Relaxed structures from a DFT study of S on Ir's site at the 1/2⟨110⟩ edge dislocation in Ir (Fm-3m)

They can include metastable forms and reference structures, such as a clean host or a free molecule. Learned potentials proposed many of the starting structures, and made any amorphous part.

The defect in the dipole's cell (Ir743S), relaxed in PBEsol with the first 498 atoms held:
744
Lattice="42.242 0 0 0.0701 26.5451 2.3458 0 0 9.383" pbc="T T T"
Ir 19.674 1.133 0.743
Ir 2.668 1.22 0.73
Ir 16.853 1.278 0.72
Ir 5.489 1.352 0.706
Ir 8.315 1.439 0.677
Ir 11.181 1.449 0.669
Ir 14.026 1.4 0.69
Ir 28.224 7.383 0.734
Ir 25.526 7.457 0.736
Ir 22.84 7.565 0.741
Ir 41.702 7.654 0.747
Ir 30.897 0.72 0.81
Ir 28.086 0.762 0.802
Ir 36.507 0.834 0.788
Ir 25.286 0.861 0.784
Ir 22.484 0.992 0.763
Ir 39.303 0.955 0.769
Ir 42.103 1.085 0.75
Ir 20.177 7.7 0.76
Ir 2.107 7.796 0.775
Ir 17.555 7.863 0.803
Ir 4.707 7.96 0.83
Ir 7.276 8.044 0.896
Ir 9.841 8.022 0.949
Ir 12.414 8.031 0.931
Ir 14.977 8.009 0.867
Ir 6.8 3.602 1.431
Ir 9.733 3.622 1.377
Ir 12.665 3.618 1.392
Ir 26.747 3.003 1.547
Ir 23.969 3.109 1.533
Ir 37.836 3.08 1.538
Ir 21.181 3.238 1.515
Ir 40.616 3.198 1.523
Ir 1.162 3.329 1.503
Ir 18.383 3.382 1.49
Ir 3.962 3.468 1.474
Ir 15.565 3.534 1.456
Ir 24.257 9.728 1.515
Ir 21.604 9.854 1.529
Ir 21.813 16.566 1.547
Ir 29.52 2.937 1.554
Ir 32.292 2.931 1.555
Ir 35.063 2.984 1.55
Ir 18.97 10.005 1.554
Ir 3.313 10.1 1.57
Ir 5.931 10.223 1.606
Ir 13.737 10.248 1.623
Ir 16.351 10.158 1.589
Ir 8.541 10.271 1.633
Ir 11.137 10.272 1.638
Ir 19.172 16.71 1.567
Ir 16.514 16.827 1.579
Ir 5.818 16.881 1.584
Ir 8.494 16.936 1.588
Ir 11.169 16.945 1.59
Ir 13.844 16.908 1.586
Ir 8.284 5.759 2.011
Ir 11.192 5.761 1.983
Ir 14.15 5.728 2.069
Ir 17.116 5.632 2.23
Ir 5.264 5.703 2.182
Ir 30.916 5.138 2.314
Ir 25.435 5.249 2.306
Ir 28.178 5.171 2.312
Ir 33.652 5.159 2.313
Ir 36.393 5.227 2.308
Ir 39.138 5.327 2.3
Ir 22.684 5.359 2.296
Ir 41.892 5.447 2.288
Ir 19.923 5.49 2.277
Ir 2.424 5.579 2.26
Ir 22.99 12.017 2.301
Ir 20.355 12.164 2.323
Ir 23.235 18.714 2.306
Ir 20.597 18.867 2.339
Ir 21.048 25.434 2.341
Ir 1.424 25.523 2.329
Ir 4.221 25.648 2.309
Ir 18.241 25.573 2.321
Ir 7.017 25.749 2.291
Ir 15.44 25.696 2.301
Ir 9.823 25.798 2.282
Ir 12.638 25.779 2.285
Ir 17.726 12.317 2.352
Ir 4.569 12.395 2.368
Ir 15.094 12.433 2.383
Ir 7.204 12.476 2.398
Ir 9.835 12.503 2.415
Ir 12.462 12.49 2.409
Ir 17.926 18.993 2.353
Ir 4.428 19.056 2.357
Ir 7.128 19.131 2.358
Ir 15.235 19.091 2.356
Ir 9.832 19.166 2.358
Ir 12.534 19.152 2.358
Ir 26.69 25.154 2.39
Ir 23.864 25.29 2.364
Ir 6.901 1.404 3.036
Ir 12.611 1.437 3.022
Ir 9.741 1.451 3.015
Ir 26.686 0.806 3.139
Ir 23.885 0.924 3.119
Ir 37.904 0.892 3.124
Ir 40.702 1.019 3.105
Ir 21.08 1.062 3.099
Ir 1.263 1.153 3.086
Ir 18.266 1.205 3.077
Ir 4.078 1.289 3.065
Ir 15.44 1.345 3.052
Ir 26.874 7.415 3.08
Ir 24.181 7.507 3.083
Ir 21.505 7.63 3.094
Ir 0.788 7.722 3.104
Ir 18.86 7.777 3.123
Ir 3.413 7.877 3.145
Ir 21.742 14.33 3.109
Ir 19.109 14.479 3.132
Ir 3.196 14.561 3.144
Ir 16.465 14.604 3.149
Ir 19.435 21.139 3.143
Ir 2.979 21.211 3.135
Ir 5.723 21.307 3.128
Ir 13.938 21.339 3.125
Ir 16.682 21.254 3.132
Ir 8.463 21.368 3.123
Ir 11.2 21.38 3.123
Ir 29.49 0.733 3.153
Ir 32.305 0.725 3.155
Ir 16.264 7.949 3.179
Ir 5.994 8.019 3.209
Ir 13.695 8.034 3.247
Ir 5.849 14.661 3.157
Ir 8.505 14.715 3.168
Ir 11.159 14.723 3.171
Ir 13.813 14.687 3.163
Ir 22.2 21.005 3.166
Ir 8.557 8.041 3.273
Ir 11.129 8.018 3.297
Ir 8.262 3.624 3.741
Ir 11.193 3.619 3.722
Ir 19.783 3.308 3.849
Ir 2.56 3.398 3.836
Ir 5.374 3.54 3.803
Ir 16.979 3.456 3.82
Ir 14.134 3.597 3.773
Ir 30.906 2.926 3.9
Ir 28.134 2.964 3.897
Ir 33.677 2.951 3.899
Ir 36.449 3.028 3.89
Ir 25.36 3.052 3.886
Ir 39.225 3.137 3.877
Ir 22.576 3.172 3.871
Ir 42.009 3.262 3.859
Ir 25.59 9.676 3.856
Ir 22.928 9.787 3.867
Ir 20.285 9.927 3.886
Ir 2.001 10.024 3.9
Ir 17.659 10.085 3.916
Ir 4.623 10.17 3.934
Ir 23.126 16.487 3.878
Ir 20.495 16.641 3.904
Ir 4.482 16.838 3.927
Ir 17.845 16.773 3.92
Ir 7.156 16.914 3.933
Ir 9.832 16.946 3.935
Ir 12.507 16.933 3.934
Ir 15.18 16.873 3.929
Ir 1.507 23.342 3.911
Ir 20.944 23.258 3.926
Ir 18.154 23.39 3.906
Ir 4.286 23.459 3.897
Ir 7.058 23.548 3.886
Ir 15.374 23.501 3.892
Ir 9.83 23.593 3.882
Ir 12.601 23.575 3.884
Ir 15.043 10.213 3.953
Ir 7.238 10.257 3.968
Ir 9.84 10.274 3.984
Ir 12.435 10.265 3.979
Ir 23.743 23.113 3.952
Ir 9.744 5.763 4.33
Ir 6.777 5.737 4.43
Ir 12.648 5.752 4.35
Ir 15.676 5.691 4.517
Ir 24.061 5.301 4.647
Ir 37.765 5.274 4.65
Ir 21.305 5.423 4.634
Ir 40.514 5.385 4.641
Ir 1.031 5.513 4.623
Ir 3.833 5.646 4.58
Ir 18.526 5.561 4.604
Ir 24.311 11.953 4.638
Ir 5.619 25.703 4.646
Ir 14.04 25.745 4.637
Ir 8.418 25.781 4.63
Ir 11.232 25.798 4.628
Ir 29.547 5.148 4.66
Ir 32.284 5.142 4.66
Ir 26.807 5.205 4.655
Ir 35.022 5.188 4.657
Ir 21.671 12.089 4.657
Ir 19.04 12.241 4.683
Ir 3.253 12.332 4.699
Ir 5.886 12.443 4.729
Ir 16.41 12.382 4.713
Ir 13.778 12.468 4.744
Ir 21.922 18.794 4.672
Ir 19.265 18.933 4.693
Ir 3.081 19.006 4.701
Ir 16.582 19.046 4.701
Ir 5.777 19.098 4.703
Ir 13.885 19.127 4.703
Ir 8.48 19.154 4.704
Ir 11.183 19.165 4.704
Ir 25.277 25.217 4.721
Ir 22.454 25.363 4.698
Ir 19.644 25.504 4.677
Ir 42.266 25.457 4.684
Ir 2.823 25.587 4.665
Ir 16.84 25.638 4.656
Ir 8.52 12.495 4.755
Ir 11.148 12.501 4.761
Ir 28.104 25.104 4.752
Ir 19.675 1.132 5.434
Ir 42.103 1.085 5.442
Ir 2.668 1.22 5.422
Ir 16.853 1.279 5.411
Ir 5.489 1.353 5.398
Ir 8.315 1.439 5.369
Ir 11.181 1.449 5.36
Ir 14.027 1.4 5.381
Ir 28.224 7.383 5.425
Ir 25.526 7.457 5.427
Ir 22.84 7.565 5.433
Ir 41.702 7.653 5.439
Ir 23.057 14.252 5.441
Ir 30.897 0.719 5.501
Ir 28.086 0.762 5.494
Ir 36.507 0.834 5.479
Ir 25.286 0.861 5.475
Ir 22.484 0.992 5.455
Ir 39.303 0.955 5.46
Ir 20.177 7.7 5.451
Ir 2.107 7.796 5.467
Ir 17.555 7.863 5.494
Ir 4.706 7.96 5.521
Ir 20.427 14.406 5.467
Ir 17.789 14.546 5.487
Ir 4.521 14.617 5.497
Ir 7.177 14.694 5.509
Ir 9.832 14.725 5.517
Ir 12.485 14.711 5.514
Ir 15.139 14.652 5.502
Ir 23.603 20.935 5.532
Ir 20.814 21.075 5.497
Ir 18.057 21.2 5.483
Ir 4.352 21.263 5.477
Ir 7.094 21.343 5.471
Ir 15.309 21.3 5.474
Ir 9.832 21.38 5.468
Ir 12.568 21.366 5.469
Ir 7.276 8.044 5.588
Ir 9.841 8.022 5.641
Ir 12.414 8.031 5.622
Ir 14.977 8.009 5.559
Ir 15.564 3.534 6.148
Ir 6.8 3.602 6.122
Ir 9.733 3.622 6.068
Ir 12.665 3.618 6.084
Ir 29.52 2.937 6.245
Ir 32.292 2.931 6.246
Ir 26.747 3.003 6.238
Ir 35.063 2.984 6.241
Ir 23.969 3.109 6.225
Ir 37.836 3.08 6.229
Ir 21.181 3.238 6.207
Ir 40.616 3.198 6.214
Ir 1.162 3.329 6.194
Ir 18.384 3.381 6.181
Ir 3.962 3.468 6.166
Ir 24.257 9.728 6.206
Ir 21.604 9.854 6.221
Ir 18.97 10.005 6.245
Ir 21.813 16.566 6.238
Ir 2.897 23.403 6.249
Ir 16.763 23.449 6.244
Ir 5.673 23.508 6.236
Ir 13.988 23.544 6.232
Ir 8.444 23.577 6.229
Ir 11.215 23.592 6.228
Ir 3.313 10.1 6.262
Ir 5.931 10.223 6.298
Ir 13.737 10.248 6.314
Ir 16.351 10.158 6.28
Ir 8.541 10.271 6.324
Ir 11.137 10.272 6.33
Ir 19.172 16.71 6.259
Ir 16.514 16.827 6.271
Ir 5.818 16.881 6.276
Ir 8.494 16.936 6.28
Ir 11.169 16.945 6.281
Ir 13.844 16.908 6.277
Ir 25.15 23.037 6.315
Ir 22.343 23.187 6.283
Ir 19.548 23.326 6.261
Ir 8.284 5.759 6.702
Ir 11.192 5.761 6.675
Ir 14.15 5.728 6.76
Ir 17.116 5.632 6.922
Ir 5.264 5.703 6.873
Ir 30.916 5.138 7.006
Ir 25.435 5.249 6.998
Ir 28.178 5.17 7.004
Ir 33.652 5.159 7.005
Ir 36.393 5.227 7
Ir 39.138 5.327 6.992
Ir 22.684 5.359 6.987
Ir 41.892 5.447 6.98
Ir 19.923 5.49 6.968
Ir 2.424 5.579 6.952
Ir 22.99 12.017 6.993
Ir 20.355 12.164 7.015
Ir 17.726 12.317 7.043
Ir 23.235 18.714 6.997
Ir 20.597 18.867 7.031
Ir 17.926 18.993 7.044
Ir 4.428 19.056 7.048
Ir 7.128 19.131 7.049
Ir 15.235 19.091 7.048
Ir 9.832 19.166 7.05
Ir 12.534 19.152 7.049
Ir 21.048 25.434 7.033
Ir 1.424 25.523 7.02
Ir 4.221 25.648 7.001
Ir 18.241 25.573 7.013
Ir 7.017 25.749 6.983
Ir 15.441 25.696 6.992
Ir 9.823 25.798 6.973
Ir 12.638 25.779 6.977
Ir 4.569 12.395 7.059
Ir 15.094 12.433 7.075
Ir 7.204 12.476 7.089
Ir 9.835 12.503 7.106
Ir 12.462 12.49 7.101
Ir 26.691 25.154 7.082
Ir 23.864 25.29 7.055
Ir 15.44 1.345 7.743
Ir 6.901 1.405 7.728
Ir 12.611 1.437 7.714
Ir 9.741 1.451 7.706
Ir 29.49 0.733 7.845
Ir 32.305 0.726 7.846
Ir 26.686 0.806 7.831
Ir 23.885 0.924 7.811
Ir 37.904 0.892 7.816
Ir 40.702 1.019 7.797
Ir 21.08 1.062 7.791
Ir 1.264 1.153 7.778
Ir 18.266 1.205 7.769
Ir 4.078 1.289 7.756
Ir 26.874 7.415 7.772
Ir 24.181 7.507 7.775
Ir 21.505 7.63 7.786
Ir 0.788 7.722 7.796
Ir 18.86 7.777 7.815
Ir 3.413 7.877 7.837
Ir 21.742 14.33 7.801
Ir 19.109 14.479 7.824
Ir 3.196 14.561 7.835
Ir 16.465 14.604 7.841
Ir 5.849 14.661 7.849
Ir 19.435 21.139 7.835
Ir 2.979 21.211 7.827
Ir 5.723 21.307 7.819
Ir 13.938 21.339 7.817
Ir 16.682 21.254 7.824
Ir 8.463 21.368 7.815
Ir 11.2 21.38 7.814
Ir 16.264 7.949 7.87
Ir 5.994 8.019 7.9
Ir 13.695 8.034 7.938
Ir 8.505 14.715 7.86
Ir 11.159 14.723 7.863
Ir 13.813 14.687 7.855
Ir 22.2 21.005 7.857
Ir 8.558 8.041 7.964
Ir 11.129 8.018 7.988
Ir 8.262 3.625 8.433
Ir 11.194 3.619 8.413
Ir 19.783 3.308 8.541
Ir 2.56 3.398 8.527
Ir 5.374 3.54 8.494
Ir 16.979 3.456 8.511
Ir 14.134 3.597 8.465
Ir 25.59 9.676 8.547
Ir 30.906 2.926 8.592
Ir 28.134 2.964 8.589
Ir 33.677 2.951 8.591
Ir 36.449 3.028 8.582
Ir 25.359 3.052 8.578
Ir 39.225 3.137 8.568
Ir 22.576 3.172 8.562
Ir 42.009 3.262 8.551
Ir 22.928 9.787 8.558
Ir 20.285 9.927 8.577
Ir 2.001 10.024 8.591
Ir 17.659 10.085 8.608
Ir 4.623 10.17 8.625
Ir 15.043 10.213 8.644
Ir 23.126 16.487 8.569
Ir 20.495 16.641 8.596
Ir 4.482 16.838 8.619
Ir 17.845 16.773 8.612
Ir 7.156 16.914 8.624
Ir 9.832 16.946 8.627
Ir 12.507 16.933 8.625
Ir 15.18 16.873 8.62
Ir 23.743 23.113 8.644
Ir 1.507 23.342 8.603
Ir 20.944 23.258 8.617
Ir 18.154 23.39 8.598
Ir 4.286 23.459 8.588
Ir 7.058 23.548 8.577
Ir 15.374 23.501 8.583
Ir 9.83 23.593 8.574
Ir 12.601 23.575 8.575
Ir 7.238 10.257 8.659
Ir 9.84 10.274 8.675
Ir 12.435 10.265 8.671
Ir 9.744 5.764 9.022
Ir 12.648 5.752 9.041
Ir 6.776 5.737 9.122
Ir 15.676 5.691 9.209
Ir 26.807 5.205 9.347
Ir 35.022 5.188 9.348
Ir 24.061 5.301 9.339
Ir 37.765 5.274 9.342
Ir 21.305 5.423 9.326
Ir 40.515 5.385 9.332
Ir 1.031 5.513 9.315
Ir 3.833 5.646 9.271
Ir 18.526 5.561 9.295
Ir 24.311 11.953 9.33
Ir 21.671 12.089 9.349
Ir 16.84 25.638 9.348
Ir 5.619 25.703 9.337
Ir 14.04 25.745 9.329
Ir 8.418 25.781 9.322
Ir 11.232 25.798 9.319
Ir 29.547 5.148 9.351
Ir 32.284 5.142 9.352
Ir 19.04 12.241 9.374
Ir 3.253 12.332 9.39
Ir 5.886 12.443 9.421
Ir 16.41 12.382 9.404
Ir 8.52 12.495 9.446
Ir 13.777 12.468 9.436
Ir 21.922 18.794 9.363
Ir 19.265 18.933 9.385
Ir 3.081 19.006 9.393
Ir 16.582 19.046 9.392
Ir 5.777 19.098 9.395
Ir 13.885 19.127 9.395
Ir 8.48 19.154 9.395
Ir 11.183 19.165 9.395
Ir 28.104 25.105 9.444
Ir 25.277 25.217 9.413
Ir 22.454 25.363 9.389
Ir 19.644 25.504 9.369
Ir 42.266 25.457 9.375
Ir 2.823 25.587 9.356
Ir 11.148 12.501 9.452
Ir 23.057 14.252 10.132
Ir 20.427 14.406 10.159
Ir 17.789 14.546 10.179
Ir 4.521 14.617 10.188
Ir 7.177 14.694 10.201
Ir 9.832 14.725 10.209
Ir 12.485 14.711 10.206
Ir 15.139 14.652 10.194
Ir 23.603 20.935 10.224
Ir 20.814 21.075 10.189
Ir 18.057 21.2 10.175
Ir 4.352 21.263 10.168
Ir 7.094 21.343 10.162
Ir 15.309 21.3 10.166
Ir 9.832 21.38 10.16
Ir 12.568 21.366 10.161
Ir 2.897 23.403 10.941
Ir 16.763 23.449 10.936
Ir 5.673 23.508 10.928
Ir 13.988 23.544 10.924
Ir 8.444 23.577 10.92
Ir 11.215 23.592 10.92
Ir 25.15 23.037 11.006
Ir 22.343 23.187 10.975
Ir 19.548 23.326 10.952
Ir 30.926 7.353 0.733
Ir 33.63 7.37 0.734
Ir 36.332 7.433 0.734
Ir 39.027 7.531 0.736
Ir 33.708 0.75 0.804
Ir 26.925 9.634 1.507
Ir 29.598 9.581 1.503
Ir 32.274 9.571 1.503
Ir 34.95 9.613 1.506
Ir 37.622 9.692 1.512
Ir 40.284 9.811 1.523
Ir 0.686 9.949 1.541
Ir 32.303 16.226 1.457
Ir 27.069 16.291 1.475
Ir 29.679 16.252 1.451
Ir 37.458 16.343 1.515
Ir 24.442 16.407 1.513
Ir 40.087 16.515 1.543
Ir 0.476 16.66 1.563
Ir 3.146 16.787 1.577
Ir 30.956 18.502 2.133
Ir 25.826 18.546 2.246
Ir 28.393 18.481 2.179
Ir 33.501 18.523 2.184
Ir 36.112 18.5 2.247
Ir 28.291 11.824 2.272
Ir 30.946 11.794 2.266
Ir 33.6 11.805 2.271
Ir 25.636 11.898 2.285
Ir 36.253 11.868 2.284
Ir 38.903 11.976 2.297
Ir 41.544 12.114 2.315
Ir 1.937 12.26 2.339
Ir 38.686 18.663 2.293
Ir 41.314 18.821 2.338
Ir 40.862 25.388 2.347
Ir 1.739 18.948 2.351
Ir 29.517 25.081 2.42
Ir 32.392 25.075 2.419
Ir 35.228 25.134 2.396
Ir 38.052 25.254 2.368
Ir 29.644 14.026 3.023
Ir 32.283 14.022 3.019
Ir 34.899 14.041 3.049
Ir 27.008 14.073 3.047
Ir 35.109 0.786 3.143
Ir 29.575 7.362 3.079
Ir 32.278 7.356 3.08
Ir 34.981 7.396 3.08
Ir 37.681 7.478 3.081
Ir 40.367 7.589 3.086
Ir 37.516 14.144 3.067
Ir 24.374 14.179 3.079
Ir 40.159 14.281 3.102
Ir 0.553 14.427 3.125
Ir 0.225 21.093 3.146
Ir 36.863 20.846 3.245
Ir 25.018 20.864 3.221
Ir 39.696 20.961 3.171
Ir 28.015 20.78 3.39
Ir 33.882 20.786 3.41
Ir 30.942 20.761 3.451
Ir 30.936 9.573 3.847
Ir 33.611 9.585 3.849
Ir 30.966 16.248 3.791
Ir 33.573 16.233 3.822
Ir 25.748 16.341 3.84
Ir 28.361 16.263 3.81
Ir 28.261 9.602 3.85
Ir 36.287 9.646 3.854
Ir 38.954 9.75 3.862
Ir 41.608 9.878 3.876
Ir 36.167 16.294 3.851
Ir 38.78 16.442 3.876
Ir 41.415 16.592 3.903
Ir 1.818 16.728 3.917
Ir 40.961 23.212 3.93
Ir 35.338 22.949 4.002
Ir 26.57 22.961 3.988
Ir 38.159 23.072 3.959
Ir 29.479 22.902 4.052
Ir 32.406 22.902 4.053
Ir 29.675 18.49 4.494
Ir 32.249 18.495 4.489
Ir 34.816 18.462 4.538
Ir 29.617 11.804 4.613
Ir 32.272 11.796 4.613
Ir 34.926 11.824 4.628
Ir 26.963 11.855 4.623
Ir 37.579 11.918 4.637
Ir 27.112 18.499 4.557
Ir 24.537 18.625 4.623
Ir 37.388 18.589 4.604
Ir 40.226 12.042 4.651
Ir 0.62 12.186 4.672
Ir 39.994 18.746 4.665
Ir 0.403 18.888 4.691
Ir 36.643 25.189 4.727
Ir 39.457 25.32 4.702
Ir 30.955 25.072 4.768
Ir 33.813 25.092 4.756
Ir 30.926 7.353 5.425
Ir 33.63 7.37 5.426
Ir 36.332 7.433 5.426
Ir 39.026 7.531 5.428
Ir 28.324 14.043 5.378
Ir 30.954 14.017 5.366
Ir 33.582 14.027 5.381
Ir 25.689 14.118 5.409
Ir 36.213 14.089 5.408
Ir 38.846 14.205 5.433
Ir 33.708 0.749 5.496
Ir 41.479 14.354 5.459
Ir 1.875 14.497 5.481
Ir 38.297 20.894 5.539
Ir 41.087 21.028 5.501
Ir 1.603 21.155 5.486
Ir 26.486 20.815 5.642
Ir 35.369 20.791 5.678
Ir 29.493 20.763 5.784
Ir 32.392 20.766 5.777
Ir 29.659 16.251 6.142
Ir 32.251 16.255 6.135
Ir 26.925 9.634 6.198
Ir 29.598 9.58 6.194
Ir 32.272 9.574 6.193
Ir 34.95 9.62 6.193
Ir 37.623 9.695 6.203
Ir 40.283 9.81 6.214
Ir 0.686 9.949 6.232
Ir 27.053 16.293 6.167
Ir 34.86 16.267 6.172
Ir 24.437 16.409 6.205
Ir 37.482 16.371 6.199
Ir 40.101 16.516 6.234
Ir 0.494 16.663 6.255
Ir 3.149 16.787 6.269
Ir 36.753 22.998 6.323
Ir 39.564 23.143 6.288
Ir 0.113 23.279 6.266
Ir 28.008 22.912 6.367
Ir 30.941 22.905 6.401
Ir 33.879 22.907 6.378
Ir 30.962 18.503 6.825
Ir 33.534 18.504 6.84
Ir 25.827 18.547 6.937
Ir 28.393 18.483 6.871
Ir 36.104 18.511 6.909
Ir 28.29 11.823 6.963
Ir 30.944 11.797 6.956
Ir 33.597 11.808 6.966
Ir 25.636 11.898 6.976
Ir 36.254 11.867 6.979
Ir 38.905 11.979 6.987
Ir 41.546 12.111 7.006
Ir 1.937 12.26 7.03
Ir 38.684 18.666 6.986
Ir 41.315 18.82 7.028
Ir 1.739 18.95 7.043
Ir 40.862 25.389 7.038
Ir 29.52 25.08 7.108
Ir 32.391 25.075 7.111
Ir 35.228 25.132 7.086
Ir 38.05 25.251 7.06
Ir 29.639 14.024 7.717
Ir 32.267 14.021 7.717
Ir 27.006 14.073 7.738
Ir 35.109 0.785 7.834
Ir 29.576 7.363 7.771
Ir 32.277 7.356 7.771
Ir 34.981 7.397 7.77
Ir 37.682 7.478 7.772
Ir 40.366 7.59 7.778
Ir 34.9 14.047 7.754
Ir 37.53 14.141 7.769
Ir 24.373 14.179 7.771
Ir 40.163 14.277 7.794
Ir 0.555 14.427 7.816
Ir 0.224 21.093 7.838
Ir 36.88 20.82 7.929
Ir 25.014 20.864 7.912
Ir 39.697 20.96 7.864
Ir 28.015 20.782 8.084
Ir 30.94 20.763 8.138
Ir 33.799 20.803 8.094
Ir 28.262 9.602 8.542
Ir 30.938 9.578 8.54
Ir 33.612 9.582 8.54
Ir 36.286 9.642 8.545
Ir 30.963 16.248 8.476
Ir 33.552 16.24 8.483
Ir 25.747 16.341 8.532
Ir 28.361 16.263 8.497
Ir 36.173 16.291 8.54
Ir 38.951 9.759 8.556
Ir 41.608 9.877 8.567
Ir 38.783 16.435 8.556
Ir 41.414 16.59 8.589
Ir 1.818 16.728 8.609
Ir 38.163 23.071 8.649
Ir 40.96 23.212 8.622
Ir 29.484 22.905 8.741
Ir 35.334 22.932 8.687
Ir 26.567 22.961 8.679
Ir 32.374 22.923 8.753
Ir 27.113 18.499 9.248
Ir 29.677 18.485 9.189
Ir 32.247 18.504 9.175
Ir 34.827 18.561 9.175
Ir 29.617 11.805 9.305
Ir 32.266 11.785 9.301
Ir 34.927 11.825 9.315
Ir 26.963 11.855 9.315
Ir 37.581 11.914 9.327
Ir 40.227 12.042 9.342
Ir 24.536 18.626 9.316
Ir 37.397 18.561 9.314
Ir 0.621 12.186 9.363
Ir 39.996 18.743 9.358
Ir 0.402 18.888 9.383
Ir 33.816 25.092 9.445
Ir 36.639 25.187 9.416
Ir 39.458 25.321 9.395
Ir 30.947 25.08 9.464
Ir 28.325 14.041 10.07
Ir 30.958 14.02 10.058
Ir 33.588 13.998 10.076
Ir 25.69 14.119 10.101
Ir 36.204 14.079 10.108
Ir 38.842 14.205 10.125
Ir 41.477 14.354 10.15
Ir 1.873 14.498 10.173
Ir 38.283 20.89 10.238
Ir 41.086 21.027 10.193
Ir 1.602 21.154 10.177
Ir 26.484 20.814 10.332
Ir 35.378 20.816 10.36
Ir 29.494 20.761 10.473
Ir 32.38 20.775 10.48
S 34.709 16.775 10.613
Ir 36.752 23.004 11.012
Ir 39.562 23.142 10.98
Ir 0.113 23.278 10.957
Ir 28.008 22.911 11.056
Ir 30.936 22.908 11.102
Ir 33.877 22.908 11.068
